Relaxed crystal structures

Hf3Cu3Sn3Sb (R3c), relaxed in r2SCAN+rVV10:
{"group": "R3c", "cell": {"a": 12.91, "c": 7.88}, "sites": [["Hf", "18b", 0.8292, 0.0417, 0.4167], ["Cu", "18b", 0.499, 0.8732, 0.7488], ["Sn", "18b", 0.8906, 0.2807, 0.6086], ["Sb", "6a", 0, 0, 0.1703]]}

BaIr4Sn2Sb10 (C2/m), relaxed in r2SCAN+rVV10:
{"group": "I2/m", "cell": {"a": 9.326, "b": 9.428, "c": 9.323, "beta": 89.94}, "sites": [["Ba", "2a", 0, 0, 0], ["Ir", "4e", 0.25, 0.25, 0.25], ["Ir", "4f", 0.25, 0.25, 0.75], ["Sn", "4i", 0.1572, 0, 0.3449], ["Sb", "4i", 0.8468, 0, 0.3445], ["Sb", "8j", 0.001, 0.3434, 0.1567], ["Sb", "8j", 0.3425, 0.1576, 0.0009]]}

LaIr4Sn3Sb9 (R3), relaxed in r2SCAN+rVV10:
{"group": "R3", "cell": {"a": 13.193, "c": 8.078}, "sites": [["La", "3a", 0, 0, -0.0203], ["Ir", "3a", 0, 0, 0.5076], ["Ir", "9b", 0.8298, 0.6646, 0.1676], ["Sn", "9b", 0.0593, 0.7803, 0.1223], ["Sb", "9b", 0.9364, 0.2183, 0.8766], ["Sb", "9b", 0.1634, 0.9901, 0.3285], ["Sb", "9b", 0.8312, 0.011, 0.6674]]}

LaIr4Sb12 (Im-3), relaxed in r2SCAN+rVV10:
{"group": "Im-3", "cell": {"a": 9.375}, "sites": [["La", "2a", 0, 0, 0], ["Ir", "8c", 0.25, 0.25, 0.25], ["Sb", "24g", 0, 0.1523, 0.3372]]}

Hf7Pt8Sn4Sb4 (I-4m2), relaxed in r2SCAN+rVV10:
{"group": "I-4m2", "cell": {"a": 8.914, "c": 12.644}, "sites": [["Hf", "2b", 0, 0, 0.5], ["Hf", "4f", 0, 0.5, -0.0001], ["Hf", "8h", 0.2499, 0.7499, 0.25], ["Pt", "8i", 0.2612, 0, 0.13], ["Pt", "8i", 0.2483, 0, 0.6226], ["Sb", "8g", 0.2401, 0.2401, 0], ["Sn", "4e", 0, 0, 0.2408], ["Sn", "2c", 0, 0.5, 0.25], ["Sn", "2d", 0, 0.5, 0.75]]}

Zr7Ni8Sn4Sb4 (I-4m2), relaxed in r2SCAN+rVV10:
{"group": "I-4m2", "cell": {"a": 8.565, "c": 12.138}, "sites": [["Zr", "2b", 0, 0, 0.5], ["Zr", "4f", 0, 0.5, -0.0009], ["Zr", "8h", 0.2509, 0.7509, 0.25], ["Ni", "8i", 0.2581, 0, 0.1271], ["Ni", "8i", 0.249, 0, 0.6217], ["Sb", "8g", 0.2408, 0.2408, 0], ["Sn", "4e", 0, 0, 0.2413], ["Sn", "2c", 0, 0.5, 0.25], ["Sn", "2d", 0, 0.5, 0.75]]}

Hf7Pd8Sn4Sb4 (I-4m2), relaxed in r2SCAN+rVV10:
{"group": "I-4m2", "cell": {"a": 8.876, "c": 12.612}, "sites": [["Hf", "2b", 0, 0, 0.5], ["Hf", "4f", 0, 0.5, -0.0008], ["Hf", "8h", 0.2503, 0.7503, 0.25], ["Pd", "8i", 0.2586, 0, 0.1285], ["Pd", "8i", 0.2492, 0, 0.6223], ["Sb", "8g", 0.2432, 0.2432, 0], ["Sn", "4e", 0, 0, 0.2446], ["Sn", "2c", 0, 0.5, 0.25], ["Sn", "2d", 0, 0.5, 0.75]]}

Hf2Pd2SnSb (P-4m2), relaxed in r2SCAN+rVV10:
{"group": "P-4m2", "cell": {"a": 4.464, "c": 6.302}, "sites": [["Hf", "1a", 0, 0, 0], ["Hf", "1c", 0.5, 0.5, 0.5], ["Sn", "1b", 0.5, 0.5, 0], ["Sb", "1d", 0, 0, 0.5], ["Pd", "2g", 0, 0.5, 0.2503]]}

Sr5SnSb2 (Cmcm), relaxed in HSEsol:
{"group": "Cmcm", "cell": {"a": 16.733, "b": 9.536, "c": 7.317}, "sites": [["Sr", "8e", 0.3358, 0, 0], ["Sr", "4c", 0, 0.2732, 0.25], ["Sr", "8g", 0.1382, 0.8615, 0.25], ["Sn", "4c", 0, 0.6266, 0.25], ["Sb", "8g", 0.3102, 0.6876, 0.25]]}

Hf7Ni8Sn4Sb4 (I-4m2), relaxed in r2SCAN+rVV10:
{"group": "I-4m2", "cell": {"a": 8.513, "c": 12.071}, "sites": [["Hf", "2b", 0, 0, 0.5], ["Hf", "4f", 0, 0.5, -0.001], ["Hf", "8h", 0.2509, 0.7509, 0.25], ["Ni", "8i", 0.2587, 0, 0.1275], ["Ni", "8i", 0.2491, 0, 0.6216], ["Sb", "8g", 0.241, 0.241, 0], ["Sn", "4e", 0, 0, 0.2418], ["Sn", "2c", 0, 0.5, 0.25], ["Sn", "2d", 0, 0.5, 0.75]]}

Zr4Ni4Sn3Sb (P-43m), relaxed in r2SCAN+rVV10:
{"group": "P-43m", "cell": {"a": 6.091}, "sites": [["Sb", "1a", 0, 0, 0], ["Sn", "3c", 0, 0.5, 0.5], ["Zr", "1b", 0.5, 0.5, 0.5], ["Zr", "3d", 0.5, 0, 0], ["Ni", "4e", 0.2479, 0.2479, 0.2479]]}
